Relaxed surfaces of LiHfAl6 (Fm-3m)

Miller indices refer to the conventional cell with roughly a = 8.1 Å. A slab's termination, or an adsorbate's site, needn't be the most stable one. Unless it was free, the lattice is the bulk crystal's, which may come from another functional.

A (111) slab (18 Al, 3 Hf and 3 Li atoms), relaxed in r2SCAN with the first 8 atoms held:
24
Lattice="5.7051 0 0 -2.8526 4.9408 0 0 0 26.6455" pbc="T T F"
Al 0 1.647 12.158
Hf 2.853 1.647 12.158
Al -1.426 4.117 12.158
Al 1.426 4.117 12.158
Al 1.426 0.823 14.487
Al 4.279 0.823 14.487
Li 0 3.294 14.487
Al 2.853 3.294 14.487
Al 1.439 0.831 7.26
Al 4.266 0.831 7.26
Al 2.853 3.279 7.26
Hf 0 3.294 7.641
Li 0 0 9.616
Al 2.853 0.023 9.813
Al 1.446 2.459 9.813
Al 4.259 2.459 9.813
Hf 0 0 16.72
Al 2.853 0.015 16.975
Al 1.439 2.463 16.975
Al 4.266 2.463 16.975
Al 0 1.643 19.285
Al -1.429 4.119 19.285
Al 1.429 4.119 19.285
Li 2.853 1.647 19.887

A (110) slab (24 Al, 4 Hf and 4 Li atoms), relaxed in r2SCAN:
32
Lattice="5.7051 0 0 0 8.0683 0 0 0 26.4102" pbc="T T F"
Al 1.384 2.08 7.617
Al 4.321 2.08 7.617
Li 0 7.574 8.016
Al 2.853 0.108 8.743
Al 2.853 4.157 8.664
Hf 0 4.054 9.079
Al 1.435 6.184 10.114
Al 4.271 6.184 10.114
Al 1.421 1.948 10.321
Al 4.284 1.948 10.321
Li 2.853 4.134 11.547
Al 0 8.026 11.741
Al 0 4.036 11.766
Hf 2.853 8.029 11.836
Al 1.43 2.003 13.204
Al 4.275 2.003 13.204
Al 1.422 6.037 13.206
Al 4.283 6.037 13.206
Al 2.853 0.002 14.645
Hf 0 3.995 14.574
Al 2.853 3.992 14.669
Li 0 0.1 14.863
Al 1.431 5.982 16.089
Al 4.274 5.982 16.089
Al 1.418 2.15 16.296
Al 4.287 2.15 16.296
Hf 2.853 0.02 17.331
Al 0 0.123 17.746
Al 0 4.142 17.667
Li 2.853 3.54 18.394
Al 1.468 6.114 18.793
Al 4.237 6.114 18.793

A (100) slab (18 Al, 3 Hf and 3 Li atoms), relaxed in r2SCAN with the first 8 atoms held:
24
Lattice="5.7051 0 0 0 5.7051 0 0 0 25.0853" pbc="T T F"
Al 1.426 1.426 11.534
Al 4.279 1.426 11.534
Al 1.426 4.279 11.534
Al 4.279 4.279 11.534
Hf 0 0 13.551
Al 2.853 0 13.551
Al 0 2.853 13.551
Li 2.853 2.853 13.551
Al 1.389 1.389 7.456
Al 4.317 1.389 7.456
Al 1.389 4.317 7.456
Al 4.317 4.317 7.456
Al 2.853 0 9.44
Al 0 2.853 9.44
Li 0 0 9.531
Hf 2.853 2.853 9.562
Al 1.411 1.411 15.619
Al 4.294 1.411 15.619
Al 1.411 4.294 15.619
Al 4.294 4.294 15.619
Hf 2.853 2.853 17.521
Al 2.853 0 17.621
Al 0 2.853 17.621
Li 0 0 18.044

A (331) slab (36 Al, 6 Hf and 6 Li atoms), relaxed in r2SCAN with the first 16 atoms held:
48
Lattice="5.7051 0 0 2.8526 12.434 0 0 0 25.1804" pbc="T T F"
Al 2.853 5.235 11.202
Hf 5.705 5.235 11.202
Al 4.279 11.452 11.202
Al 7.131 11.452 11.202
Al 2.853 1.309 12.127
Li 5.705 1.309 12.127
Al 4.279 7.526 12.127
Al 7.131 7.526 12.127
Al 1.426 3.599 13.053
Al 4.279 3.599 13.053
Hf 2.853 9.816 13.053
Al 5.705 9.816 13.053
Li 2.853 5.89 13.978
Al 5.705 5.89 13.978
Al 4.279 12.107 13.978
Al 7.131 12.107 13.978
Al 5.703 8.505 7.436
Al 1.464 2.34 7.548
Al 4.241 2.338 7.548
Li 2.852 4.875 7.617
Hf 2.852 8.526 7.674
Al 5.704 4.488 8.312
Al 4.281 10.825 8.289
Al 7.128 10.824 8.294
Al 5.705 0.634 9.097
Al 4.288 6.778 9.232
Al 7.12 6.779 9.232
Hf 2.853 0.613 9.429
Al 1.435 2.987 10.185
Al 4.27 2.987 10.185
Li 5.704 9.134 10.169
Al 2.853 9.185 10.292
Hf 2.852 1.973 14.763
Al 4.259 8.208 14.918
Al 7.153 8.208 14.918
Al 5.705 1.952 14.965
Al 2.854 10.511 16.013
Li 5.706 10.473 15.961
Al 1.433 4.149 16.061
Al 4.273 4.149 16.061
Hf 5.705 6.536 16.62
Al 1.402 0.366 16.799
Al 4.304 0.369 16.802
Al 2.853 6.412 16.919
Al 4.215 8.689 17.672
Al 7.196 8.691 17.672
Al 2.853 2.382 17.827
Li 5.706 2.558 18.189
